Relaxed crystal structures

Sr2Al2Si3 (C2/m), relaxed in r2SCAN:
{"group": "C2/m", "cell": {"a": 16.706, "b": 4.174, "c": 12.089, "beta": 125.46}, "sites": [["Sr", "4i", 0.1185, 0, 0.4591], ["Sr", "4i", 0.2323, 0, 0.8385], ["Al", "4i", 0.0816, 0, 0.1414], ["Al", "4i", 0.4671, 0, 0.1943], ["Si", "4i", 0.1039, 0, 0.9511], ["Si", "4i", 0.3522, 0, 0.715], ["Si", "4i", 0.4371, 0, 0.3857]]}

Sr2ZnAl7 (P-4m2), relaxed in r2SCAN:
{"group": "P-4m2", "cell": {"a": 4.402, "c": 11.268}, "sites": [["Sr", "2g", 0, 0.5, 0.2465], ["Zn", "1a", 0, 0, 0], ["Al", "1b", 0.5, 0.5, 0], ["Al", "1c", 0.5, 0.5, 0.5], ["Al", "1d", 0, 0, 0.5], ["Al", "2g", 0, 0.5, 0.6367], ["Al", "2g", 0, 0.5, 0.8697]]}

Sr2ZnAl7 (P4mm), relaxed in r2SCAN:
{"group": "P4mm", "cell": {"a": 4.358, "c": 11.355}, "sites": [["Sr", "1a", 0, 0, 0], ["Sr", "1b", 0.5, 0.5, 0.4972], ["Al", "2c", 0.5, 0, 0.254], ["Al", "2c", 0.5, 0, 0.747], ["Zn", "1a", 0, 0, 0.3837], ["Al", "1a", 0, 0, 0.6078], ["Al", "1b", 0.5, 0.5, 0.8839], ["Al", "1b", 0.5, 0.5, 0.1153]]}

Sr3ZnAl4 (Pmmn), relaxed in r2SCAN:
{"group": "Pmmn", "origin": 2, "cell": {"a": 5.919, "b": 12.302, "c": 6.164}, "sites": [["Sr", "2a", 0.25, 0.25, 0.033], ["Sr", "4e", 0.25, 0.5067, 0.6931], ["Zn", "2b", 0.25, 0.75, 0.8204], ["Al", "4e", 0.25, 0.6377, 0.1878], ["Al", "4f", 0.0057, 0.25, 0.5269]]}

Sr3ZnAl4 (P63mc), relaxed in r2SCAN:
{"group": "P6_3mc", "cell": {"a": 5.797, "c": 14.322}, "sites": [["Sr", "2a", 0, 0, 0], ["Sr", "2b", "1/3", "2/3", 0.6194], ["Sr", "2b", "1/3", "2/3", 0.873], ["Zn", "2b", "1/3", "2/3", 0.104], ["Al", "2b", "1/3", "2/3", 0.3897], ["Al", "6c", 0.1604, 0.8396, 0.2446]]}

Sr2Al7Ge (P4mm), relaxed in r2SCAN:
{"group": "P4mm", "cell": {"a": 4.482, "c": 10.954}, "sites": [["Sr", "1a", 0, 0, 0], ["Sr", "1b", 0.5, 0.5, 0.4976], ["Al", "1a", 0, 0, 0.3822], ["Al", "1a", 0, 0, 0.6229], ["Al", "1b", 0.5, 0.5, 0.1162], ["Al", "2c", 0.5, 0, 0.2483], ["Al", "2c", 0.5, 0, 0.752], ["Ge", "1b", 0.5, 0.5, 0.8829]]}
